Relaxed structures from a DFT study of an adlayer of CH3CH(CH3)O on Al-terminated γ-TiAl(110)

They can include metastable forms and reference structures, such as a clean host or a free molecule. Learned potentials proposed many of the starting structures, and made any amorphous part.

A slab (Al48C9H21O3Ti36), relaxed in rev-vdW-DF2 with the first 48 atoms held:
117
Lattice="12.1905 0 0 -4.0635 11.2331 0 0 0 27.5" pbc="T T F"
Al 0 1.404 6
Al 4.064 1.404 6
Al 8.127 1.404 6
Al 0 4.212 6
Al 4.064 4.212 6
Al 8.127 4.212 6
Al 0 7.021 6
Al 4.064 7.021 6
Al 8.127 7.021 6
Al 0 9.829 6
Al 4.064 9.829 6
Al 8.127 9.829 6
Ti 2.032 0 7.404
Ti 6.095 0 7.404
Ti 10.159 0 7.404
Ti 2.032 2.808 7.404
Ti 6.095 2.808 7.404
Ti 10.159 2.808 7.404
Ti -2.032 5.617 7.404
Ti 2.032 5.617 7.404
Ti 6.095 5.617 7.404
Ti -2.032 8.425 7.404
Ti 2.032 8.425 7.404
Ti 6.095 8.425 7.404
Al 0 1.404 8.808
Al 4.064 1.404 8.808
Al 8.127 1.404 8.808
Al 0 4.212 8.808
Al 4.064 4.212 8.808
Al 8.127 4.212 8.808
Al 0 7.021 8.808
Al 4.064 7.021 8.808
Al 8.127 7.021 8.808
Al 0 9.829 8.808
Al 4.064 9.829 8.808
Al 8.127 9.829 8.808
Ti 2.032 0 10.212
Ti 6.095 0 10.212
Ti 10.159 0 10.212
Ti 2.032 2.808 10.212
Ti 6.095 2.808 10.212
Ti 10.159 2.808 10.212
Ti -2.032 5.617 10.212
Ti 2.032 5.617 10.212
Ti 6.095 5.617 10.212
Ti -2.032 8.425 10.212
Ti 2.032 8.425 10.212
Ti 6.095 8.425 10.212
Al -0.002 1.414 11.61
Al 4.061 1.414 11.61
Al 8.125 1.414 11.61
Al 0 4.211 11.643
Al 4.064 4.211 11.643
Al 8.127 4.211 11.643
Al 0.001 7.022 11.642
Al 4.065 7.022 11.642
Al 8.128 7.022 11.642
Al -0.001 9.819 11.61
Al 4.062 9.819 11.61
Al 8.126 9.819 11.61
Ti 2.026 -0.001 12.901
Ti 6.09 -0.001 12.901
Ti 10.153 -0.001 12.901
Ti 2.033 2.814 13.056
Ti 6.097 2.814 13.057
Ti 10.16 2.814 13.056
Ti -2.027 5.616 13.053
Ti 2.037 5.616 13.053
Ti 6.1 5.616 13.053
Ti -2.029 8.419 13.056
Ti 2.034 8.419 13.056
Ti 6.098 8.419 13.056
Al 0.019 1.428 14.415
Al 4.082 1.428 14.415
Al 8.146 1.427 14.415
Al 0.001 4.217 14.373
Al 4.064 4.217 14.373
Al 8.128 4.217 14.374
Al 0.005 7.016 14.373
Al 4.069 7.016 14.373
Al 8.132 7.016 14.373
Al 0.02 9.805 14.415
Al 4.084 9.804 14.414
Al 8.147 9.804 14.414
O 3.966 0 15.687
O 12.093 -0.001 15.687
O 3.966 11.231 15.687
H 2.092 0.017 16.569
H 6.156 0.019 16.57
H 10.219 0.017 16.57
C 3.143 0.003 16.902
C 11.271 0.001 16.902
C 3.144 11.232 16.902
H 3.212 2.166 17.113
H 7.289 2.16 17.122
H 11.343 2.163 17.116
H -0.906 9.07 17.091
H 3.144 9.065 17.081
H 7.217 9.068 17.087
C 3.447 1.261 17.697
C 7.516 1.252 17.704
C 11.576 1.258 17.699
C -0.647 9.962 17.684
C 3.411 9.953 17.677
C 7.479 9.959 17.681
H 0.447 1.292 17.988
H 4.508 1.298 17.986
H 8.577 1.281 17.996
H 0.413 9.896 17.97
H 4.473 9.878 17.959
H 8.54 9.889 17.966
H 2.839 1.285 18.615
H 6.905 1.275 18.619
H 10.968 1.281 18.617
H -1.254 9.945 18.603
H 2.808 9.936 18.598
H 6.873 9.941 18.601

A slab (Al48C9H21O3Ti36), relaxed in rev-vdW-DF2 with the first 48 atoms held:
117
Lattice="12.1905 0 0 -4.0635 11.2331 0 0 0 27.5" pbc="T T F"
Al 0 1.404 6
Al 4.064 1.404 6
Al 8.127 1.404 6
Al 0 4.212 6
Al 4.064 4.212 6
Al 8.127 4.212 6
Al 0 7.021 6
Al 4.064 7.021 6
Al 8.127 7.021 6
Al 0 9.829 6
Al 4.064 9.829 6
Al 8.127 9.829 6
Ti 2.032 0 7.404
Ti 6.095 0 7.404
Ti 10.159 0 7.404
Ti 2.032 2.808 7.404
Ti 6.095 2.808 7.404
Ti 10.159 2.808 7.404
Ti -2.032 5.617 7.404
Ti 2.032 5.617 7.404
Ti 6.095 5.617 7.404
Ti -2.032 8.425 7.404
Ti 2.032 8.425 7.404
Ti 6.095 8.425 7.404
Al 0 1.404 8.808
Al 4.064 1.404 8.808
Al 8.127 1.404 8.808
Al 0 4.212 8.808
Al 4.064 4.212 8.808
Al 8.127 4.212 8.808
Al 0 7.021 8.808
Al 4.064 7.021 8.808
Al 8.127 7.021 8.808
Al 0 9.829 8.808
Al 4.064 9.829 8.808
Al 8.127 9.829 8.808
Ti 2.032 0 10.212
Ti 6.095 0 10.212
Ti 10.159 0 10.212
Ti 2.032 2.808 10.212
Ti 6.095 2.808 10.212
Ti 10.159 2.808 10.212
Ti -2.032 5.617 10.212
Ti 2.032 5.617 10.212
Ti 6.095 5.617 10.212
Ti -2.032 8.425 10.212
Ti 2.032 8.425 10.212
Ti 6.095 8.425 10.212
Al 0.004 1.403 11.64
Al 4.07 1.404 11.625
Al 8.118 1.415 11.631
Al 0.011 4.205 11.629
Al 4.065 4.205 11.612
Al 8.118 4.209 11.62
Al 0.011 7.02 11.62
Al 4.062 7.03 11.612
Al 8.12 7.031 11.625
Al 0.008 9.823 11.63
Al 4.052 9.828 11.623
Al 8.13 9.83 11.643
Ti 10.158 5.613 12.91
Ti 2.079 0.006 12.982
Ti 2.031 2.813 13.035
Ti 2.084 5.626 12.973
Ti 6.048 5.611 12.978
Ti -2.03 8.424 13.04
Ti 2.027 8.427 13.046
Ti 6.091 8.431 13.041
Ti 6.04 11.229 12.979
Ti 6.097 0.001 13.059
Ti 6.092 2.802 13.051
Ti 10.161 2.809 13.051
Al -0.018 1.444 14.397
Al 4.039 1.408 14.372
Al 8.146 1.392 14.371
Al -0.035 4.208 14.428
Al 4.064 4.217 14.361
Al 8.137 4.17 14.415
Al -0.062 7.046 14.418
Al 4.066 7.019 14.358
Al 8.137 7.051 14.392
Al -0.019 9.836 14.367
Al 4.079 9.825 14.369
Al 8.111 9.796 14.415
O 0.116 0.009 15.638
O 8.212 5.62 15.635
O 0.121 5.636 15.708
H 2.034 5.92 16.459
H 1.537 0.765 16.932
H 1.361 3.574 16.921
H 9.948 4.053 16.937
C 1.022 5.715 16.861
H -2.298 9.515 16.885
C 0.632 0.13 17
C 8.6 5.746 17.037
H 9.423 6.486 17.063
H 0.596 7.82 17.184
H 11.475 1.784 17.407
H 7.034 7.21 17.389
H 8.307 3.654 17.522
C -3.047 9.995 17.533
C 1.032 4.384 17.591
C 9.108 4.411 17.55
H 8.257 9.343 17.595
C 0.58 6.871 17.742
C 11.761 0.817 17.846
H 6.581 5.535 17.783
C 7.403 6.266 17.819
H 10.859 0.188 17.905
H 0.031 4.143 17.981
H -0.442 6.703 18.119
H 1.734 4.427 18.438
H -2.622 10.093 18.544
H 9.449 4.511 18.592
H 1.259 6.974 18.602
H -0.053 0.996 18.865
H 7.676 6.443 18.87

A slab (Al48C9H21O3Ti36), relaxed in rev-vdW-DF2 with the first 48 atoms held:
117
Lattice="12.1905 0 0 -4.0635 11.2331 0 0 0 27.5" pbc="T T F"
Al 0 1.404 6
Al 4.064 1.404 6
Al 8.127 1.404 6
Al 0 4.212 6
Al 4.064 4.212 6
Al 8.127 4.212 6
Al 0 7.021 6
Al 4.064 7.021 6
Al 8.127 7.021 6
Al 0 9.829 6
Al 4.064 9.829 6
Al 8.127 9.829 6
Ti 2.032 0 7.404
Ti 6.095 0 7.404
Ti 10.159 0 7.404
Ti 2.032 2.808 7.404
Ti 6.095 2.808 7.404
Ti 10.159 2.808 7.404
Ti -2.032 5.617 7.404
Ti 2.032 5.617 7.404
Ti 6.095 5.617 7.404
Ti -2.032 8.425 7.404
Ti 2.032 8.425 7.404
Ti 6.095 8.425 7.404
Al 0 1.404 8.808
Al 4.064 1.404 8.808
Al 8.127 1.404 8.808
Al 0 4.212 8.808
Al 4.064 4.212 8.808
Al 8.127 4.212 8.808
Al 0 7.021 8.808
Al 4.064 7.021 8.808
Al 8.127 7.021 8.808
Al 0 9.829 8.808
Al 4.064 9.829 8.808
Al 8.127 9.829 8.808
Ti 2.032 0 10.212
Ti 6.095 0 10.212
Ti 10.159 0 10.212
Ti 2.032 2.808 10.212
Ti 6.095 2.808 10.212
Ti 10.159 2.808 10.212
Ti -2.032 5.617 10.212
Ti 2.032 5.617 10.212
Ti 6.095 5.617 10.212
Ti -2.032 8.425 10.212
Ti 2.032 8.425 10.212
Ti 6.095 8.425 10.212
Al 0.007 1.403 11.629
Al 4.057 1.415 11.631
Al 8.124 1.397 11.639
Al -0.009 4.203 11.624
Al 4.066 4.224 11.636
Al 8.134 4.207 11.637
Al -0.005 7.02 11.613
Al 4.056 7.015 11.634
Al 8.144 7.024 11.621
Al -0.001 9.833 11.617
Al 4.052 9.834 11.632
Al 8.14 9.823 11.622
Ti 6.043 0 12.986
Ti 10.217 0.006 12.982
Ti 2.035 2.813 13.049
Ti 6.081 2.815 13.037
Ti 10.157 2.806 13.05
Ti 1.97 5.608 12.982
Ti 6.159 5.628 12.977
Ti -1.99 8.427 12.973
Ti 6.055 8.42 12.959
Ti -2.024 5.615 13.055
Ti 2.037 8.417 13.057
Ti -2.046 11.232 13.053
Al -0.019 1.407 14.371
Al 4.078 1.396 14.366
Al 8.133 1.456 14.413
Al 0.016 4.212 14.369
Al 4.034 4.18 14.414
Al 8.107 4.221 14.375
Al -0.004 7.022 14.364
Al 4.059 7.038 14.414
Al 8.087 7.008 14.427
Al -0.001 9.828 14.363
Al 4.094 9.789 14.389
Al 8.081 9.844 14.431
O 3.948 11.229 15.616
O 4.219 5.604 15.668
O 8.292 8.424 15.709
H -1.956 8.502 16.433
H 6.059 5.329 16.582
C 5.018 5.552 16.892
H 5.411 7.685 16.928
C -2.979 8.433 16.851
H 6.046 1.193 16.992
H 9.298 6.267 16.972
H -3.149 10.582 17.113
C 3.708 11.116 17.053
H 4.538 3.464 17.235
H 3.091 10.207 17.185
H 5.589 10.077 17.34
H 7.578 2.015 17.4
C 6.993 1.091 17.542
H 9.737 0.602 17.608
C 4.969 6.908 17.574
C 9.065 7.13 17.616
C -3.264 9.658 17.701
C 4.49 4.428 17.766
H 3.928 7.187 17.806
C 5.047 10.941 17.752
H 3.443 4.617 18.049
H 8.039 7.02 18.002
H 7.903 9.622 18.106
H 5.541 6.881 18.514
H -2.428 7.113 18.467
H -2.556 9.704 18.543
H 6.771 0.987 18.615
H 5.096 4.342 18.681
H 4.9 10.781 18.832

A slab (Al48C9H21O3Ti36), relaxed in rev-vdW-DF2 with the first 48 atoms held:
117
Lattice="12.1905 0 0 -4.0635 11.2331 0 0 0 27.5" pbc="T T F"
Al 0 1.404 6
Al 4.064 1.404 6
Al 8.127 1.404 6
Al 0 4.212 6
Al 4.064 4.212 6
Al 8.127 4.212 6
Al 0 7.021 6
Al 4.064 7.021 6
Al 8.127 7.021 6
Al 0 9.829 6
Al 4.064 9.829 6
Al 8.127 9.829 6
Ti 2.032 0 7.404
Ti 6.095 0 7.404
Ti 10.159 0 7.404
Ti 2.032 2.808 7.404
Ti 6.095 2.808 7.404
Ti 10.159 2.808 7.404
Ti -2.032 5.617 7.404
Ti 2.032 5.617 7.404
Ti 6.095 5.617 7.404
Ti -2.032 8.425 7.404
Ti 2.032 8.425 7.404
Ti 6.095 8.425 7.404
Al 0 1.404 8.808
Al 4.064 1.404 8.808
Al 8.127 1.404 8.808
Al 0 4.212 8.808
Al 4.064 4.212 8.808
Al 8.127 4.212 8.808
Al 0 7.021 8.808
Al 4.064 7.021 8.808
Al 8.127 7.021 8.808
Al 0 9.829 8.808
Al 4.064 9.829 8.808
Al 8.127 9.829 8.808
Ti 2.032 0 10.212
Ti 6.095 0 10.212
Ti 10.159 0 10.212
Ti 2.032 2.808 10.212
Ti 6.095 2.808 10.212
Ti 10.159 2.808 10.212
Ti -2.032 5.617 10.212
Ti 2.032 5.617 10.212
Ti 6.095 5.617 10.212
Ti -2.032 8.425 10.212
Ti 2.032 8.425 10.212
Ti 6.095 8.425 10.212
Al 0.008 1.409 11.634
Al 4.069 1.405 11.613
Al 8.11 1.401 11.621
Al -0.003 4.201 11.636
Al 4.072 4.222 11.624
Al 8.12 4.218 11.637
Al 0.006 7.01 11.631
Al 4.057 7.021 11.629
Al 8.13 7.028 11.639
Al 0.001 9.825 11.617
Al 4.05 9.835 11.621
Al 8.138 9.824 11.632
Ti 10.199 0.006 12.959
Ti 2.093 2.817 12.982
Ti 10.095 2.797 12.976
Ti -2.018 5.609 13.037
Ti 2.028 5.612 13.05
Ti 6.097 5.619 13.049
Ti -1.979 8.425 12.986
Ti 6.037 8.419 12.982
Ti 1.991 11.231 12.973
Ti 2.027 0.008 13.057
Ti 6.089 2.81 13.055
Ti 2.046 8.425 13.053
Al 0.005 1.387 14.413
Al 4.068 1.403 14.364
Al 8.168 1.416 14.428
Al 0.028 4.244 14.416
Al 4.048 4.213 14.369
Al 8.147 4.204 14.376
Al -0.014 7.029 14.365
Al 4.082 7.017 14.37
Al 8.121 6.969 14.414
Al 0.002 9.83 14.362
Al 4.109 9.814 14.431
Al 8.097 9.869 14.387
O 8.237 8.431 15.615
O 7.961 0 15.709
O -0.154 2.82 15.67
H 1.953 11.207 16.432
H 10.177 3.016 16.564
C -0.965 2.856 16.887
C 2.979 11.232 16.851
H 10.95 0.707 16.967
H 7.035 2.164 17.013
H -1.964 7.292 17.002
C 8.462 8.547 17.055
H 3.068 9.074 17.072
H -0.608 4.975 17.188
H -3.14 9.474 17.193
H 6.549 9.53 17.33
H 8.719 6.42 17.395
C 9.273 7.362 17.546
C 7.235 1.28 17.641
C 11.342 1.52 17.599
H 6.514 7.769 17.593
C -0.508 4.027 17.74
C 7.113 8.681 17.744
C 3.219 9.982 17.678
H 0.204 1.304 17.846
H 8.264 1.345 18.03
H 0.546 3.904 18.034
H 4.244 9.971 18.081
H 6.537 1.308 18.492
H 10.76 1.536 18.534
H 2.512 9.946 18.52
H -1.125 4.098 18.649
H 9.484 7.468 18.621
H 7.247 8.841 18.826

A slab (Al48C12H28O4Ti36), relaxed in rev-vdW-DF2 with the first 48 atoms held:
128
Lattice="12.1905 0 0 -4.0635 11.2331 0 0 0 27.5" pbc="T T F"
Al 0 1.404 6
Al 4.064 1.404 6
Al 8.127 1.404 6
Al 0 4.212 6
Al 4.064 4.212 6
Al 8.127 4.212 6
Al 0 7.021 6
Al 4.064 7.021 6
Al 8.127 7.021 6
Al 0 9.829 6
Al 4.064 9.829 6
Al 8.127 9.829 6
Ti 2.032 0 7.404
Ti 6.095 0 7.404
Ti 10.159 0 7.404
Ti 2.032 2.808 7.404
Ti 6.095 2.808 7.404
Ti 10.159 2.808 7.404
Ti -2.032 5.617 7.404
Ti 2.032 5.617 7.404
Ti 6.095 5.617 7.404
Ti -2.032 8.425 7.404
Ti 2.032 8.425 7.404
Ti 6.095 8.425 7.404
Al 0 1.404 8.808
Al 4.064 1.404 8.808
Al 8.127 1.404 8.808
Al 0 4.212 8.808
Al 4.064 4.212 8.808
Al 8.127 4.212 8.808
Al 0 7.021 8.808
Al 4.064 7.021 8.808
Al 8.127 7.021 8.808
Al 0 9.829 8.808
Al 4.064 9.829 8.808
Al 8.127 9.829 8.808
Ti 2.032 0 10.212
Ti 6.095 0 10.212
Ti 10.159 0 10.212
Ti 2.032 2.808 10.212
Ti 6.095 2.808 10.212
Ti 10.159 2.808 10.212
Ti -2.032 5.617 10.212
Ti 2.032 5.617 10.212
Ti 6.095 5.617 10.212
Ti -2.032 8.425 10.212
Ti 2.032 8.425 10.212
Ti 6.095 8.425 10.212
Al 0.01 1.409 11.632
Al 4.067 1.41 11.622
Al 8.113 1.394 11.628
Al -0.012 4.198 11.626
Al 4.077 4.225 11.625
Al 8.127 4.211 11.625
Al -0.005 7.016 11.62
Al 4.056 7.017 11.631
Al 8.142 7.028 11.621
Al 0.002 9.83 11.619
Al 4.052 9.83 11.63
Al 8.139 9.832 11.63
Ti 10.211 -0.001 12.968
Ti 2.091 2.82 12.986
Ti 6.085 2.814 13.049
Ti 10.099 2.802 12.981
Ti 1.977 5.614 12.98
Ti 6.154 5.627 12.974
Ti -1.994 8.43 12.977
Ti 6.054 8.41 12.966
Ti 1.987 11.23 12.993
Ti -2.029 5.626 13.051
Ti 2.044 8.42 13.059
Ti -2.048 11.229 13.051
Al -0.022 1.364 14.4
Al 4.06 1.401 14.367
Al 8.154 1.439 14.421
Al 4.028 4.197 14.43
Al 8.127 4.22 14.375
Al 0.013 4.26 14.412
Al -0.004 7.031 14.371
Al 4.053 7.028 14.419
Al 8.085 7.013 14.424
Al -0.001 9.83 14.363
Al 4.102 9.79 14.392
Al 8.076 9.829 14.433
O -0.043 2.806 15.634
O 3.965 11.212 15.642
O 4.218 5.613 15.71
O 8.294 8.419 15.726
H 6.143 5.757 16.465
H -1.96 8.265 16.454
C 5.114 5.654 16.865
C -2.982 8.392 16.866
H 6.013 1.066 17.032
H 5.236 3.494 16.986
H -2.781 10.55 16.951
C -0.059 2.747 17.091
H 4.917 7.797 17.124
C 3.734 11.074 17.074
H 2.096 2.546 17.191
H 10.032 3.284 17.17
H 8.928 6.26 17.165
H 3.158 10.137 17.201
H -0.238 1.687 17.35
H 1.507 4.221 17.34
H 5.668 10.125 17.343
H 7.506 1.959 17.43
H -1.043 4.658 17.361
C 6.967 1.008 17.576
C 1.301 3.175 17.619
C -1.204 3.598 17.617
C 5.005 4.352 17.637
C -3.063 9.713 17.611
H 9.721 0.647 17.65
C 4.764 6.872 17.703
C 8.863 7.198 17.741
C 5.08 10.95 17.774
H 3.991 4.223 18.047
H 3.712 6.828 18.026
H 8.107 9.885 17.99
H 7.841 7.297 18.14
H 5.724 4.348 18.471
H -2.368 9.708 18.465
H 5.405 6.919 18.597
H 9.565 7.129 18.586
H 6.758 0.892 18.651
H 1.332 3.091 18.717
H 10.917 3.511 18.712
H 4.941 10.761 18.85

A slab (Al48C12H28O4Ti36), relaxed in rev-vdW-DF2 with the first 48 atoms held:
128
Lattice="12.1905 0 0 -4.0635 11.2331 0 0 0 27.5" pbc="T T F"
Al 0 1.404 6
Al 4.064 1.404 6
Al 8.127 1.404 6
Al 0 4.212 6
Al 4.064 4.212 6
Al 8.127 4.212 6
Al 0 7.021 6
Al 4.064 7.021 6
Al 8.127 7.021 6
Al 0 9.829 6
Al 4.064 9.829 6
Al 8.127 9.829 6
Ti 2.032 0 7.404
Ti 6.095 0 7.404
Ti 10.159 0 7.404
Ti 2.032 2.808 7.404
Ti 6.095 2.808 7.404
Ti 10.159 2.808 7.404
Ti -2.032 5.617 7.404
Ti 2.032 5.617 7.404
Ti 6.095 5.617 7.404
Ti -2.032 8.425 7.404
Ti 2.032 8.425 7.404
Ti 6.095 8.425 7.404
Al 0 1.404 8.808
Al 4.064 1.404 8.808
Al 8.127 1.404 8.808
Al 0 4.212 8.808
Al 4.064 4.212 8.808
Al 8.127 4.212 8.808
Al 0 7.021 8.808
Al 4.064 7.021 8.808
Al 8.127 7.021 8.808
Al 0 9.829 8.808
Al 4.064 9.829 8.808
Al 8.127 9.829 8.808
Ti 2.032 0 10.212
Ti 6.095 0 10.212
Ti 10.159 0 10.212
Ti 2.032 2.808 10.212
Ti 6.095 2.808 10.212
Ti 10.159 2.808 10.212
Ti -2.032 5.617 10.212
Ti 2.032 5.617 10.212
Ti 6.095 5.617 10.212
Ti -2.032 8.425 10.212
Ti 2.032 8.425 10.212
Ti 6.095 8.425 10.212
Al 0.007 1.406 11.633
Al 4.067 1.408 11.619
Al 8.114 1.393 11.625
Al -0.015 4.198 11.624
Al 4.078 4.227 11.624
Al 8.127 4.212 11.626
Al -0.003 7.016 11.619
Al 4.057 7.018 11.633
Al 8.14 7.031 11.625
Al 0 9.829 11.617
Al 4.053 9.83 11.635
Al 8.138 9.828 11.635
Ti 10.212 0.001 12.985
Ti 2.087 2.813 12.979
Ti 6.084 2.808 13.048
Ti 10.101 2.793 12.977
Ti -2.02 5.617 13.048
Ti 1.977 5.612 12.979
Ti 6.153 5.632 12.977
Ti -1.988 8.43 12.976
Ti 6.042 8.424 12.984
Ti 1.987 11.228 12.976
Ti 2.01 0.001 13.065
Ti 2.053 8.424 13.065
Al -0.002 1.392 14.431
Al 4.064 1.399 14.365
Al 8.168 1.424 14.417
Al 0.046 4.241 14.413
Al 4.018 4.184 14.413
Al 8.127 4.212 14.371
Al -0.001 7.026 14.365
Al 4.065 7.033 14.431
Al 8.086 7 14.417
Al 0 9.829 14.357
Al 4.103 9.827 14.441
Al 8.087 9.831 14.441
O 7.939 0.029 15.712
O -0.146 2.837 15.691
O 4.208 5.588 15.691
O 8.313 8.396 15.712
H 5.992 0.151 16.418
H -1.932 8.275 16.422
H 10.179 3.078 16.563
H 6.073 5.347 16.565
C 7.013 0.076 16.844
C -2.953 8.349 16.846
C -0.967 2.913 16.897
C 5.028 5.513 16.898
H 10.941 0.764 17.029
H 5.308 7.661 17.031
H 2.821 9.154 17.009
H -2.828 10.504 17.012
H 7.21 2.227 17.062
H 9.041 6.197 17.062
H 4.644 3.39 17.156
H -0.583 5.035 17.156
C 11.32 1.596 17.645
C 4.929 6.829 17.646
C -3.079 9.635 17.64
C 3.072 10.022 17.638
C 7.308 1.315 17.672
C -0.501 4.097 17.728
C 4.561 4.328 17.728
C 8.942 7.109 17.673
H 0.175 1.388 17.92
H 3.883 7.037 17.92
H 0.55 3.964 18.031
H 3.51 4.461 18.029
H 8.085 9.757 18.022
H 4.098 9.899 18.021
H 8.328 1.272 18.084
H 7.921 7.151 18.082
H 6.594 1.389 18.508
H -2.536 7.035 18.509
H -2.386 9.622 18.495
H 2.377 10.036 18.491
H 10.721 1.639 18.568
H -1.121 4.194 18.632
H 5.18 4.231 18.633
H 5.527 6.786 18.57

A slab (Al48C12H28O4Ti36), relaxed in rev-vdW-DF2 with the first 48 atoms held:
128
Lattice="12.1905 0 0 -4.0635 11.2331 0 0 0 27.5" pbc="T T F"
Al 0 1.404 6
Al 4.064 1.404 6
Al 8.127 1.404 6
Al 0 4.212 6
Al 4.064 4.212 6
Al 8.127 4.212 6
Al 0 7.021 6
Al 4.064 7.021 6
Al 8.127 7.021 6
Al 0 9.829 6
Al 4.064 9.829 6
Al 8.127 9.829 6
Ti 2.032 0 7.404
Ti 6.095 0 7.404
Ti 10.159 0 7.404
Ti 2.032 2.808 7.404
Ti 6.095 2.808 7.404
Ti 10.159 2.808 7.404
Ti -2.032 5.617 7.404
Ti 2.032 5.617 7.404
Ti 6.095 5.617 7.404
Ti -2.032 8.425 7.404
Ti 2.032 8.425 7.404
Ti 6.095 8.425 7.404
Al 0 1.404 8.808
Al 4.064 1.404 8.808
Al 8.127 1.404 8.808
Al 0 4.212 8.808
Al 4.064 4.212 8.808
Al 8.127 4.212 8.808
Al 0 7.021 8.808
Al 4.064 7.021 8.808
Al 8.127 7.021 8.808
Al 0 9.829 8.808
Al 4.064 9.829 8.808
Al 8.127 9.829 8.808
Ti 2.032 0 10.212
Ti 6.095 0 10.212
Ti 10.159 0 10.212
Ti 2.032 2.808 10.212
Ti 6.095 2.808 10.212
Ti 10.159 2.808 10.212
Ti -2.032 5.617 10.212
Ti 2.032 5.617 10.212
Ti 6.095 5.617 10.212
Ti -2.032 8.425 10.212
Ti 2.032 8.425 10.212
Ti 6.095 8.425 10.212
Al 0.008 1.408 11.632
Al 4.066 1.409 11.623
Al 8.114 1.392 11.623
Al -0.014 4.199 11.625
Al 4.076 4.226 11.628
Al 8.127 4.212 11.623
Al -0.004 7.015 11.621
Al 4.055 7.016 11.631
Al 8.142 7.029 11.623
Al -0.002 9.831 11.618
Al 4.054 9.83 11.633
Al 8.141 9.83 11.631
Ti 10.218 0.006 12.978
Ti 2.085 2.809 12.987
Ti 6.089 2.8 13.048
Ti 10.099 2.793 12.973
Ti -2.023 5.615 13.046
Ti 1.973 5.606 12.984
Ti 6.154 5.626 12.982
Ti -1.991 8.431 12.979
Ti 6.055 8.428 12.968
Ti 1.989 11.228 12.979
Ti 2.01 0.003 13.068
Ti 2.046 8.431 13.053
Al 0 1.399 14.433
Al 4.068 1.393 14.375
Al 8.162 1.417 14.42
Al 0.04 4.235 14.425
Al 4.044 4.168 14.421
Al 8.129 4.21 14.365
Al -0.002 7.026 14.366
Al 8.08 7 14.412
Al 4.078 7.063 14.39
Al -0.001 9.827 14.361
Al 4.12 9.822 14.425
Al 8.087 9.836 14.44
O 4.155 5.631 15.63
O 7.973 0.002 15.708
O -0.176 2.833 15.711
O 8.298 8.397 15.702
H 10.077 2.945 16.442
H -2.003 8.132 16.512
H 1.996 11.064 16.489
C 11.103 2.866 16.855
C 9.158 8.315 16.88
C 3.027 11.197 16.873
H 10.955 0.708 17.01
H 6.912 2.123 16.953
H -2.734 10.46 16.982
H 6.23 4.767 17.069
H -0.876 5.014 17.093
C 4.296 5.744 17.078
H 8.754 6.199 17.159
H 3.298 9.066 17.164
H 2.242 6.412 17.294
H 4.728 6.747 17.262
H 4.856 3.676 17.39
H 2.479 4.659 17.507
C 7.186 1.285 17.615
C 11.245 1.571 17.632
C 5.26 4.684 17.581
C -3.076 9.634 17.627
C -0.788 4.095 17.695
C 2.917 5.649 17.711
C 8.702 7.14 17.73
C 3.409 10.004 17.732
H 0.095 1.435 17.966
H 8.209 1.449 17.988
H 8.09 9.851 17.97
H 0.23 4.044 18.112
H 7.663 7.289 18.066
H 4.454 10.089 18.071
H 6.495 1.289 18.472
H 10.594 1.586 18.52
H -1.505 4.165 18.528
H -2.415 9.593 18.506
H 9.348 7.037 18.616
H 2.754 9.945 18.615
H 5.416 4.794 18.665
H 2.981 5.788 18.802
